Relaxed structures: amorphous Al65Ti19Sr16 oxide

A learned potential made each cell by melting and quenching, and DFT then relaxed it at 0 K.

A cell of the glass, with its volume free (Al26O61Sr6Ti8), relaxed in r2SCAN+rVV10:
101
Lattice="10.7936 0 0 0 10.7936 0 0 0 10.7936" pbc="T T T"
O 9.589 2.765 0.127
O 2.691 6.774 0.105
Al 1.542 5.333 0.244
Al 0.492 2.562 0.313
Al 5.612 4.116 0.507
Al 6.037 6.956 0.465
O 3.257 1.37 0.61
O 8.745 5.46 0.731
O 4.823 8.186 0.675
O 0.733 0.925 0.927
Al 9.847 6.855 0.894
O 2.832 9.627 0.852
O 1.569 3.685 1.133
Al 3.203 7.904 1.343
O 0.609 6.308 1.423
Al 3.089 2.88 1.606
O 6.952 3.868 1.607
O 4.256 4.113 1.608
Sr 8.092 1.676 1.662
O 10.217 9.481 1.66
O 7.384 9.723 1.816
Al 3.177 0.191 2.194
O 6.301 6.46 2.167
Al 7.786 5.389 2.252
Al 0.329 0.043 2.389
O 8.961 7.168 2.421
Al 8.786 8.884 2.612
O 3.467 7.374 2.957
O 3.285 1.925 3.072
Al 6.268 10.1 3.141
O 4.546 10.397 3.125
O 1.792 10.527 3.2
O 10.037 1.046 3.275
Al 5.194 7.107 3.421
O 8.085 4.565 3.732
O 7.046 0.756 3.756
Sr 5.52 3.683 3.8
Sr 0.91 6.782 3.79
O 5.852 8.629 4.07
O 8.929 9.271 4.3
O 5.115 5.901 4.674
Al 2.899 1.553 4.773
Al 10.569 1.408 4.894
O 1.281 2.311 4.964
Al 4.411 9.537 4.973
Al 9.049 4.186 5.072
O 10.676 4.782 5.054
O 2.352 5.385 5.194
Al 7.674 1.336 5.277
O 9.143 2.396 5.376
O 3.348 0.054 5.55
O 3.759 2.874 5.649
Al 1.383 3.993 5.605
Al 3.741 6.246 5.671
O 6.376 2.359 5.761
O 3.729 8.054 5.802
O 0.301 8.18 5.75
Ti 9.738 9.307 5.91
O 10.706 0.124 6.134
O 8.32 4.994 6.44
O 5.527 9.535 6.503
O 8.034 0.177 6.563
Ti 5.025 2.633 6.968
O 1.182 3.839 7.319
Sr 1.976 9.55 7.289
Sr 10.637 6.121 7.381
O 4.183 6.235 7.403
Ti 5.172 7.887 7.396
O 9.192 8.438 7.53
Al 6.624 10.497 7.46
O 5.682 4.178 7.557
O 6.722 6.964 7.757
Ti 7.305 4.959 7.863
O 5.766 1.106 8.075
O 1.787 7.181 8.282
Sr 9.585 1.298 8.427
O 3.665 2.43 8.429
Al 2.156 3.317 8.635
O 8.222 3.519 8.737
O 7.01 9.425 8.765
O 8.619 5.971 8.949
Ti 8.151 7.79 8.866
O 4.257 8.255 8.94
Ti 3.155 6.475 9.021
O 3.279 10.676 9.309
O 0.575 10.252 9.531
Ti 4.709 1.351 9.642
O 1.24 2.095 9.559
O 2.631 4.729 9.586
O 0.112 4.884 9.918
Ti 9.185 4.404 10.085
Al 1.879 0.435 10.312
O 5.74 5.548 10.306
O 9.8 7.943 10.27
Al 4.192 9.468 10.322
O 5.632 2.587 10.45
O 8.679 10.652 10.42
O 7.312 7.957 10.637
Al 10.139 9.643 10.611
O 5.561 10.599 10.602
Al 7.142 9.755 10.656

A cell of the glass, with its volume free (Al26O60Sr7Ti7), relaxed in r2SCAN+rVV10:
100
Lattice="10.8636 0 0 0 10.8636 0 0 0 10.8636" pbc="T T T"
O 7.868 7.967 0.297
Al 10.195 1.405 0.353
Al 7.649 6.244 0.416
O 1.107 4.576 0.489
Al 3.554 7.658 0.727
Al 6.386 8.751 0.658
Al 10.189 4.389 0.794
Sr 10.206 8.024 0.802
O 3.194 9.478 0.912
Al 7.205 0.8 0.951
O 4.676 1.035 0.975
O 3.583 5.793 1.098
O 0.842 1.602 1.209
O 1.797 7.519 1.263
Al 5.151 2.65 1.435
O 5.185 7.805 1.45
O 8.895 0.994 1.519
Al 1.774 5.754 1.695
O 6.786 10.124 1.682
O 6.872 2.361 1.777
Al 3.958 10.716 1.986
O 10.62 5.873 2.13
O 7.649 5.865 2.15
Al 1.901 9.159 2.255
O 9.445 3.753 2.394
O 0.209 9.331 2.487
Al 8.475 2.318 2.641
O 2.395 0.015 2.769
Al 1.201 1.297 2.896
O 4.566 3.312 2.927
Al 9.11 5.436 2.978
Sr 5.297 5.837 3.061
O 2.354 5.456 3.337
O 4.89 10.214 3.358
Al 6.665 9.731 3.504
O 2.751 8.396 3.609
O 8.465 9.586 3.719
O 2.057 2.562 3.797
Al 10.188 10.053 3.766
O 10.673 0.854 3.871
O 8.239 2.134 4.33
O 5.963 8.171 4.255
Al 2.547 6.819 4.371
Al 4.258 8.907 4.445
Ti 3.686 3.022 4.517
Sr 0.529 4.284 4.724
O 9.167 5.511 4.717
O 4.069 7.127 5.233
O 6.761 10.491 5.152
O 4.434 4.488 5.303
O 10.276 9.137 5.33
O 4.995 2.037 5.545
O 1.248 6.589 5.461
Al 8.361 9.561 5.555
O 6.605 5.618 5.863
Al 5.899 7.322 5.905
O 4.041 10.049 5.857
Al 5.423 0.353 5.962
Ti 8.82 1.818 5.983
Al 0.433 7.989 6.174
O 7.693 7.991 6.226
O 2.291 3.36 6.335
Ti 5.918 3.794 6.306
Ti 8.479 6.233 6.276
O 10.426 2.61 6.473
O 8.827 0.095 6.628
O 7.51 2.87 6.788
O 10.064 6.983 6.938
O 1.804 8.556 7.087
Ti 1.255 2.238 7.235
Al 2.811 9.949 7.15
O 1.853 0.54 7.302
Sr 2.97 6.191 7.382
O 5.221 7.592 7.487
O 5.998 0.292 7.634
O 8.479 5.414 7.917
O 5.36 3.84 7.985
O 0.756 5.513 8.723
O 3.765 9.826 8.667
Ti 9.976 6.313 8.765
Al 4.775 8.38 8.919
Sr 8.619 9.936 8.913
O 1.37 2.685 9.016
O 4.025 1.532 9.143
Ti 5.352 0.282 9.242
Al 4.285 3.205 9.227
O 10.038 7.959 9.3
Sr 7.657 3.587 9.355
O 3.261 4.633 9.377
Al 1.535 4.287 9.682
O 3.939 7.183 9.884
O 5.905 9.33 9.91
Sr 1.932 0.375 10.049
O 10.351 0.084 10.106
O 6.95 0.943 10.085
O 6.296 5.673 10.388
Al 4.546 5.451 10.522
O 9.693 3.004 10.649
O 9.211 5.589 10.621
O 4.973 3.579 10.82

A cell of the glass, with its volume free (Al26O61Sr6Ti8), relaxed in r2SCAN+rVV10:
101
Lattice="10.5887 0 0 0 10.5887 0 0 0 10.5887" pbc="T T T"
Al 3.079 3.455 0.079
O 5.707 5.902 0.292
O 5.876 0.678 0.423
O 3.46 1.728 0.421
O 8.385 0.209 0.743
Al 6.958 9.699 0.72
Ti 0.125 2.041 0.798
Al 8.265 3.735 0.894
O 3.268 10.016 0.923
O 1.435 3.26 1.088
O 0.223 8.076 1.134
O 0.671 0.23 1.158
O 8.818 5.396 1.171
O 3.838 4.411 1.3
Ti 9.565 9.62 1.307
Ti 1.853 8.919 1.454
Al 4.61 0.284 1.626
Sr 0.656 5.62 1.574
O 2.779 7.429 1.73
O 8.112 8.44 1.688
O 5.523 9.258 1.746
Al 5.426 5.078 1.827
O 6.733 3.775 1.871
O 9.424 2.622 2.113
Al 8.16 6.685 2.151
O 6.447 6.648 2.748
Sr 3.03 2.945 3.122
Al 5.715 8.238 3.142
O 4.662 1.067 3.159
O 9.656 10.395 3.2
O 1.787 9.137 3.336
Al 9.006 1.479 3.399
O 7.266 1.628 3.482
Al 6.58 3.362 3.604
O 5.169 4.578 3.62
O 2.238 5.624 3.553
O 9.226 6.587 3.556
Al 2.611 7.416 3.632
O 4.361 7.469 3.969
O 1.226 1.392 4.122
Al 0.664 10.329 4.094
O 6.347 9.447 4.241
O 7.965 4.081 4.494
Ti 5.853 0.613 4.583
Al 9.289 5.234 4.663
Al 5.149 5.992 4.684
O 0.221 4.348 4.811
O 9.492 2.03 5.055
O 5.99 2.679 5.242
Sr 8.417 8.507 5.226
Al 0.7 2.617 5.329
Ti 1.939 5.249 5.345
O 1.862 7.288 5.266
O 2.453 3.47 5.395
O 0.097 9.512 5.55
O 6.387 6.548 5.831
O 4.501 0.486 5.888
O 7.335 0.672 5.865
Ti 7.854 2.567 5.861
O 3.954 5.609 5.991
O 9.091 6.041 6.217
Al 1.173 8.384 6.388
Sr 4.294 3.128 6.849
O 0.848 2.178 7.026
O 2.309 9.569 7.001
O 1.219 5.55 7.122
Al 7.447 5.754 7.08
O 7.674 3.925 7.163
Al 4.702 6.649 7.288
Ti 3.991 10.013 7.285
O 4.848 8.441 7.443
Al 7.405 0.362 7.576
O 8.146 9.397 7.568
Sr 10.506 0.048 7.846
Al 10.097 6.035 7.765
O 0.206 7.855 7.78
O 8.545 1.688 7.855
O 5.914 5.593 8.08
O 5.898 0.945 8.208
O 10.035 4.24 8.321
O 8.402 6.626 8.443
Al 0.79 3.037 8.519
O 3.517 6.473 8.607
Al 8.562 3.283 8.69
Al 2.04 5.659 8.674
O 3.584 0.427 8.907
Al 8.119 8.307 8.952
O 2.2 3.951 9.153
O 4.717 3.362 9.45
O 1.024 1.55 9.597
Al 5.902 4.756 9.614
Ti 4.999 1.507 9.659
O 0.789 6.317 9.711
Al 0.422 8.044 9.659
O 7.337 3.791 9.865
O 6.714 8.778 9.859
O 9.511 8.96 9.852
O 1.705 9.227 9.889
Al 2.293 0.361 10.227
O 9.475 2.833 10.285
Sr 4.47 7.9 10.284

A cell of the glass, with its volume free (Al26O60Sr7Ti7), relaxed in r2SCAN+rVV10:
100
Lattice="10.7426 0 0 0 10.7426 0 0 0 10.7426" pbc="T T T"
O 5.489 1.632 0.151
O 0.747 2.853 0.157
Al 1.289 6.482 0.184
O 8.708 8.67 0.235
Al 6.924 8.42 0.343
O 10.383 6.91 0.55
O 2.486 5.497 1.022
Sr 8.803 0.196 1.069
O 1.081 10.271 1.146
O 3.27 3.111 1.308
O 6.108 9.787 1.304
Sr 3.99 7.977 1.534
O 7.788 4.626 1.644
O 7.434 7.407 1.809
Al 9.258 7.632 1.823
Ti 5.016 2.309 1.892
O 9.634 2.022 2.325
O 6.819 2.266 2.504
Al 8.389 3.176 2.47
O 4.541 0.81 2.632
Sr 1.219 1.856 2.631
Ti 3.188 4.709 2.581
O 4.592 5.958 2.71
O 9.849 9.042 2.718
Al 0.826 9.372 2.664
Al 7.484 5.987 2.805
O 1.813 7.932 2.832
Al 5.766 10.3 3.001
O 1.559 4.174 3.237
O 9.189 6.306 3.237
O 4.477 3.458 3.383
O 7.271 0.081 3.817
O 1.111 10.453 4.028
O 4.888 9.24 4.065
O 8.152 3.585 4.17
O 6.607 6.228 4.295
Al 1.917 7.179 4.406
Ti 7.162 1.805 4.49
O 2.978 5.743 4.493
Al 4.833 5.863 4.506
O 0.533 6.298 4.983
Al 9.538 6.326 4.996
Al 4.387 2.993 5.081
Sr 9.2 9.942 5.124
Ti 1.494 4.36 5.168
O 5.617 1.786 5.315
O 0.122 3.147 5.296
O 2.711 2.947 5.461
Al 9.185 3.446 5.606
O 8.581 7.636 5.627
O 2.408 8.411 5.594
Al 1.766 10.094 5.617
O 4.99 4.502 5.718
O 4.821 7.156 5.763
Al 6.834 7.252 5.777
O 8.38 1.874 5.941
Ti 4.527 8.935 5.886
O 3.229 0.118 6.252
O 9.173 5.066 6.336
O 6.435 8.921 6.501
O 0.414 10.518 6.676
O 1.523 4.869 6.996
O 6.846 5.981 7.024
Al 5.586 4.778 7.326
Sr 1.497 2.098 7.38
O 8.64 10.143 7.588
O 4.114 8.97 7.748
Sr 2.78 6.956 7.917
Al 8.322 6.045 7.986
Al 3.603 10.611 7.985
O 5.925 3.246 8.108
Al 7.305 9.115 8.065
Sr 7.582 1.504 8.216
Al 0.288 4.95 8.223
Al 10.304 10.293 8.227
O 10.302 3.382 8.395
O 4.612 5.622 8.511
O 10 6.287 8.59
O 4.846 0.846 8.731
O 8.109 7.71 8.659
O 2.059 0.072 8.835
O 0.128 8.948 9.207
O 3.174 3.02 9.274
O 9.99 0.858 9.377
Al 4.911 2.634 9.437
O 7.48 5.329 9.476
O 1.395 5.268 9.611
O 6.623 9.77 9.59
Al 9.646 7.75 9.712
Al 5.696 5.779 9.849
Al 10.076 2.513 9.895
Ti 1.889 9.71 10.316
O 2.223 7.856 10.388
Al 5.266 10.658 10.378
O 8.41 2.722 10.47
Ti 2.25 3.791 10.598
O 5.641 7.311 10.602
O 5.594 4.134 10.676
Al 7.397 4.107 10.728
O 3.672 9.986 10.736

A cell of the glass, with its volume free (Al26O61Sr6Ti8), relaxed in r2SCAN+rVV10:
101
Lattice="10.6645 0 0 0 10.6645 0 0 0 10.6645" pbc="T T T"
Al 3.471 1.969 0.161
O 6.065 5.766 0.186
O 5.014 9.112 0.229
Sr 7.03 3.15 0.273
Sr 9.22 10.624 0.502
Sr 3.714 4.992 0.661
O 10.033 3.868 0.835
O 0.528 6.429 0.777
O 8.785 6.448 0.939
Al 7.117 7.022 0.928
O 2.519 8.147 1.038
O 0.734 1.302 1.231
O 6.658 0.504 1.403
Al 5.665 9.766 1.765
O 3.323 2.316 1.863
O 8.705 1.898 2.138
O 6.696 8.32 2.11
O 7.636 4.402 2.243
Al 10.024 6.779 2.204
Al 1.804 1.773 2.531
Ti 9.341 3.564 2.579
O 2.239 5.516 2.581
Al 2.234 7.283 2.575
Al 7.266 1.174 2.892
O 4.496 10.208 2.928
O 0.709 3.055 3.102
O 0.661 7.667 3.14
O 8.985 7.872 3.152
O 10.08 5.323 3.278
O 5.26 5.543 3.427
O 6.376 2.419 3.76
Ti 6.66 4.417 3.783
Al 7.558 8.641 3.819
Ti 1.254 4.573 3.895
O 7.552 10.464 3.919
O 2.073 0.753 3.968
O 3.271 7.579 4.013
Al 3.78 0.221 4.319
O 8.65 3.527 4.358
Al 4.862 6.904 4.505
Al 10.195 8.045 4.551
O 6.152 8.116 4.769
O 7.463 5.688 4.898
O 9.984 0.914 4.992
O 2.708 4.275 4.978
Al 0.919 0.231 5.237
O 4.387 1.654 5.249
Al 9.283 5.205 5.199
O 0.848 9.136 5.188
O 8.804 8.885 5.341
O 0.1 4.107 5.418
Al 2.437 8.382 5.389
Al 6.148 2.108 5.592
Al 9.503 2.565 5.579
O 3.5 9.743 5.649
Al 8.393 10.575 5.615
Al 3.922 3.35 5.719
O 5.7 3.904 5.701
O 10.136 6.677 5.675
O 7.803 1.632 5.994
O 4.826 6.753 6.316
Al 6.765 5.28 6.594
Al 6.12 8.252 6.598
O 2.241 7.262 6.729
O 6.833 9.959 6.693
O 8.436 4.515 6.795
O 1.323 0.604 6.907
O 10.043 2.55 7.237
O 3.533 3.254 7.418
Sr 1.463 4.769 7.417
O 7.127 6.903 7.444
O 5.774 1.834 7.502
O 9.148 10.628 7.459
Sr 9.365 8.046 7.644
Sr 3.585 0.394 7.686
Al 10.547 0.991 7.8
Ti 3.587 7.283 7.928
Ti 7.394 0.811 7.977
O 5.094 8.608 8.133
Al 9.004 3.661 8.246
O 6 4.742 8.206
Al 5.022 3.277 8.343
O 8.025 2.312 8.915
O 3.305 5.935 8.978
O 0.193 6.53 8.969
O 10.542 3.983 9.174
Al 6.83 6.051 9.173
O 2.621 8.564 9.16
O 8.325 5.064 9.394
O 7.046 10.473 9.423
O 10.598 1.182 9.512
Al 6.109 9.02 9.52
O 7.232 7.741 9.901
O 4.806 2.87 10.051
Ti 1.092 7.706 10.117
O 10.562 8.923 10.128
O 3.26 0.362 10.232
O 2.189 3.077 10.213
Ti 9.962 5.434 10.303
Ti 0.515 2.559 10.526
Al 3.293 9.341 10.631

A cell of the glass, with its volume free (Al26O61Sr6Ti8), relaxed in r2SCAN+rVV10:
101
Lattice="10.6569 0 0 0 10.6569 0 0 0 10.6569" pbc="T T T"
O 8.499 8.822 0.193
Ti 1.676 1.844 0.251
O 6.999 2.737 0.301
O 6.652 5.478 0.263
O 4.339 6.254 0.54
Ti 5.315 2.224 0.611
O 9.231 5.052 0.612
O 0.512 0.587 0.712
O 1.039 5.569 0.762
O 5.998 8.375 0.874
Al 4.84 9.718 1.226
O 3.243 1.696 1.344
Al 0.622 7.252 1.329
O 5.991 0.463 1.426
Al 5.938 6.624 1.413
Al 4.146 4.742 1.521
O 0.543 2.795 1.685
Al 8.349 8.346 1.943
O 8.962 0.855 2.068
Al 1.109 4.377 2.063
O 2.059 7.653 2.185
O 5.058 3.114 2.342
O 7.488 6.836 2.316
O 9.854 7.517 2.33
Ti 0.088 1.102 2.536
Ti 8.856 5.537 2.5
Al 7.357 0.449 2.617
O 7.837 4.102 2.593
O 2.792 4.239 2.578
O 4.012 9.395 2.694
O 5.25 5.568 2.755
Al 3.369 2.434 3.051
Al 2.299 9.156 3.087
O 7.627 9.442 3.111
O 0.824 10.189 3.09
Al 6.237 4.108 3.217
O 0.141 5.191 3.271
O 1.776 1.966 3.757
O 7.078 1.562 3.914
O 10.029 1.81 4.34
Sr 2.553 6.25 4.349
O 4.232 2.298 4.618
O 8.681 5.589 4.557
O 1.928 8.494 4.701
Sr 5.721 8.939 4.74
O 6.322 4.103 4.958
Al 10.357 5.284 4.996
O 3.626 10.38 5.049
Ti 8.386 1.812 5.098
Sr 10.148 9.011 5.123
Ti 1.027 2.281 5.413
Al 4.802 3.578 5.636
O 0.842 4.077 5.631
Al 7.593 5.027 5.877
O 8.699 0.312 6.027
O 3.844 4.98 5.953
O 0.203 6.664 5.967
Al 4.151 1.059 6.148
O 8.473 3.378 6.202
Ti 2.78 9.294 6.175
O 5.936 0.325 6.252
O 3.894 7.751 6.341
O 2.421 1.854 6.442
O 6.339 6.276 6.425
O 7.48 8.695 6.544
Al 4.64 6.268 6.901
O 1.135 9.893 6.867
O 4.891 2.591 7.081
O 8.591 5.734 7.21
Ti 7.293 10.416 7.227
O 10.603 1.959 7.328
Al 7.55 7.202 7.544
O 3.779 10.415 7.518
Al 10.17 6.438 7.588
Al 9.076 2.763 7.766
Sr 2.377 3.924 7.933
Al 0.733 0.497 8.045
O 7.631 1.724 8.102
O 9.302 7.8 8.311
Al 6.054 2.507 8.395
O 4.112 5.797 8.505
O 0.538 5.574 8.665
O 6.483 4.16 8.831
O 6.523 7.242 8.971
O 6.946 10.026 9.024
O 10.104 10.389 8.958
Al 3.753 0.268 9.157
O 2.091 0.96 9.199
O 9.21 3.607 9.309
O 4.998 1.519 9.5
Al 9.894 8.797 9.631
Al 5.308 5.298 9.722
Sr 2.831 7.516 9.889
O 1.225 3.355 9.983
Al 6.891 8.589 9.99
Al 10.649 4.665 10.104
Al 7.792 4.272 10.304
Sr 8.637 0.944 10.365
O 3.926 9.72 10.391
O 0.563 8.1 10.465
O 4.433 3.842 10.636
